Relaxed surfaces of LiInTe2 (I-42d)

Miller indices refer to the conventional cell with roughly a = 6.4 Å, c = 12.5 Å. A slab's termination, or an adsorbate's site, needn't be the most stable one. Unless it was free, the lattice is the bulk crystal's, which may come from another functional.

A (213) slab (20 In, 20 Li and 40 Te atoms), relaxed in r2SCAN+rVV10 with the first 30 atoms held:
80
Lattice="14.4014 0 0 -2.8803 15.2778 0 0 0 26.2167" pbc="T T F"
Te 3.623 0.763 11.067
Te 2.183 8.402 11.067
In 0 6.67 11.327
In -1.44 14.309 11.327
Te 4.996 4.977 11.642
Te 3.556 12.616 11.642
Li 2.88 3.258 11.921
Li 1.44 10.897 11.921
Te 7.898 1.527 12.181
Te 6.458 9.166 12.181
Li 4.32 7.485 12.515
Li 2.88 15.124 12.515
Te 9.406 5.766 12.793
Te 7.966 13.405 12.793
In 7.201 4.073 13.108
In 5.761 11.711 13.108
Te 12.264 2.392 13.442
Te 10.823 10.031 13.442
In 10.081 0.66 13.702
In 8.641 8.299 13.702
Te -0.765 6.606 14.018
Te -2.205 14.245 14.018
Li 11.521 4.887 14.296
Li 10.081 12.526 14.296
Te 2.138 3.156 14.556
Te 0.698 10.795 14.556
Li 0 1.475 14.89
Li -1.44 9.114 14.89
Te 3.645 7.395 15.168
Te 2.205 15.034 15.168
Te 3.792 5.865 7.357
Te 2.513 13.557 7.351
Li 9.264 13.457 7.778
Te 6.692 2.586 7.883
Te 5.237 10.184 7.854
Li 1.517 4.751 8.197
Li 0.432 12.193 8.255
Te 8.069 6.809 8.461
Te 6.755 14.42 8.533
In 5.105 0.602 8.746
In 3.644 8.19 8.743
Te 10.891 3.391 8.905
In 6.078 5.104 9.015
In 4.707 12.677 9.03
Te 9.372 11.052 9.084
Li 8.912 1.649 9.458
Li 7.389 9.217 9.456
Te 12.309 7.542 9.717
Te 10.823 15.169 9.754
Li 10.074 5.771 9.978
Li 8.624 13.423 10.274
In 12.699 2.418 10.61
Te 0.678 4.057 10.594
In 11.375 10.013 10.606
Te -0.731 11.727 10.563
In 0.028 13.333 15.439
In 1.427 5.785 15.518
Te 6.558 3.908 15.871
Te 4.967 11.533 15.875
In 4.297 2.266 16.124
In 2.728 9.812 16.22
Te 9.302 0.512 16.449
Li 5.726 6.373 16.511
Te 7.874 8.092 16.453
Li 4.331 14.046 16.471
Li 9.068 3.241 16.77
Te 9.252 12.217 16.99
Te 11.3 4.65 17.119
In 10.396 7.136 17.063
Li 7.112 10.557 17.105
In 9.011 14.998 17.082
In 11.807 11.418 17.615
Te 13.665 1.65 17.66
Te 12.502 8.808 17.726
In 1.455 3.645 18.228
Te -0.524 13.08 18.2
Li 1.554 0.362 18.346
Te 1.117 6.48 18.301
Te 3.725 2.042 18.831
Te 1.982 9.225 18.788

A (211) slab (8 In, 8 Li and 16 Te atoms), relaxed in r2SCAN+rVV10 with the first 12 atoms held:
32
Lattice="7.7735 0 0 -0.2307 11.9722 0 0 0 25.1986" pbc="T T F"
Li 2.437 6.827 10.68
Te 7.621 7.64 11.053
In 1.219 2.547 11.382
Te 6.361 3.414 11.776
In 7.543 10.24 12.084
Te 4.912 11.133 12.413
Li 6.324 5.96 12.786
Te 3.734 6.801 13.093
Li 5.105 1.681 13.488
Te 2.516 2.494 13.86
In 3.656 9.374 14.19
Te 1.025 10.24 14.584
Te 6.471 5.168 7.518
Te 5.001 0.832 7.91
Li 1.346 6.077 8.04
Li 7.534 0.426 8.287
Te 3.309 8.456 8.672
In 5.636 7.216 9.117
In 5.205 3.207 9.201
Te 2.585 4.248 9.631
Li 3.83 11.021 9.805
Te 1.187 11.907 10.326
In 2.465 5.08 14.929
Te 7.602 6.034 15.277
Li 1.362 0.837 15.781
Te 6.448 1.523 15.907
Li 7.298 8.639 16.206
In 5.89 4.151 16.362
Te 4.706 9.282 16.779
In 4.428 0.007 17.182
Te 3.653 5.192 17.426
Te 2.268 0.916 18.305

A (001) slab (4 In, 4 Li and 8 Te atoms), relaxed in r2SCAN+rVV10 with the first 8 atoms held:
16
Lattice="6.4405 0 0 0 6.4405 0 0 0 25.3646" pbc="T T F"
In 0 0 10.32
Li 3.22 3.22 10.32
Te 1.66 1.61 11.895
Te 4.78 4.83 11.895
Li 3.22 0 13.47
In 0 3.22 13.47
Te 4.83 1.56 15.045
Te 1.61 4.881 15.045
In 1.422 1.424 7.322
Te 4.879 1.561 8.662
Te 1.718 4.948 8.732
Li 6.373 3.344 9.964
In 3.224 3.225 16.637
Li 0.007 0.005 16.724
Te 2.278 1.019 18.271
Te 4.179 5.427 18.271

A (103) slab (12 In, 12 Li and 24 Te atoms), relaxed in r2SCAN+rVV10 with the first 18 atoms held:
48
Lattice="6.4405 0 0 0 23.0666 0 0 0 24.8938" pbc="T T F"
Te 1.56 1.976 10.688
Te 4.78 13.509 10.688
In 3.22 4.185 11.128
In 0 15.718 11.128
Te 1.61 6.436 11.54
Te 4.83 17.969 11.54
Li 3.22 8.603 12.007
Li 0 20.136 12.007
Te 1.66 10.812 12.447
Te 4.881 22.345 12.447
Li 0 1.487 12.887
Li 3.22 13.021 12.887
Te 4.83 3.654 13.354
Te 1.61 15.188 13.354
In 0 5.905 13.766
In 3.22 17.439 13.766
Te 4.78 8.114 14.206
Te 1.56 19.648 14.206
Te 2.33 6.63 7.536
Te 4.556 0.2 7.876
Te 1.578 11.495 7.907
In 5.056 20.295 8.259
In 2.946 9.198 8.463
Li 0.674 0.172 8.606
Te 4.266 4.933 8.56
Te 1.289 16.118 8.744
Li 2.87 13.961 8.772
Li 0.016 6.533 9.295
Li 2.798 18.17 9.614
Te 1.469 20.702 9.67
Te 5.15 8.894 10.015
In 0.031 11.393 10.278
In 3.237 22.82 10.253
In 0.017 10.336 14.64
In 3.251 21.764 14.616
Te 1.929 1.196 14.878
Te 4.69 12.454 15.224
Li 6.019 14.987 15.28
Li 3.236 3.557 15.599
Te 4.509 17.038 16.15
Li 6.09 19.195 16.122
Te 1.046 5.157 16.334
Li 3.894 9.918 16.288
In 6.167 0.892 16.431
In 1.836 12.862 16.634
Te 1.336 9.89 17.018
Te 4.798 21.662 16.987
Te 5.551 3.46 17.358
